Relaxed crystal structures

Ta3Rh (Pm-3n), relaxed in r2SCAN:
{"group": "Pm-3n", "cell": {"a": 5.138}, "sites": [["Ta", "6c", 0.25, 0, 0.5], ["Rh", "2a", 0, 0, 0]]}

Ta3Rh (Pm-3n), relaxed in PBEsol:
{"group": "Pm-3n", "cell": {"a": 5.11}, "sites": [["Ta", "6c", 0.25, 0, 0.5], ["Rh", "2a", 0, 0, 0]]}

Ta3Co (Pm-3n), relaxed in r2SCAN:
{"group": "Pm-3n", "cell": {"a": 5.057}, "sites": [["Ta", "6c", 0.25, 0, 0.5], ["Co", "2a", 0, 0, 0]]}

Ta3Pd (Pm-3n), relaxed in r2SCAN:
{"group": "Pm-3n", "cell": {"a": 5.165}, "sites": [["Ta", "6c", 0.25, 0, 0.5], ["Pd", "2a", 0, 0, 0]]}

Ta2WSn (P42/mmc), relaxed in r2SCAN:
{"group": "P4_2/mmc", "cell": {"a": 5.219, "c": 5.224}, "sites": [["Ta", "4k", 0.2503, 0.5, 0.5], ["W", "2e", 0, 0, 0.25], ["Sn", "2c", 0, 0.5, 0]]}

Ta3In (P4/mmm), relaxed in r2SCAN:
{"group": "P4/mmm", "cell": {"a": 3.431, "c": 6.355}, "sites": [["Ta", "1a", 0, 0, 0], ["Ta", "2h", 0.5, 0.5, 0.2307], ["In", "1b", 0, 0, 0.5]]}

Ta3In (Fm-3m), relaxed in r2SCAN:
{"group": "Fm-3m", "cell": {"a": 6.677}, "sites": [["Ta", "4a", 0, 0, 0], ["Ta", "8c", 0.25, 0.25, 0.25], ["In", "4b", 0.5, 0.5, 0.5]]}
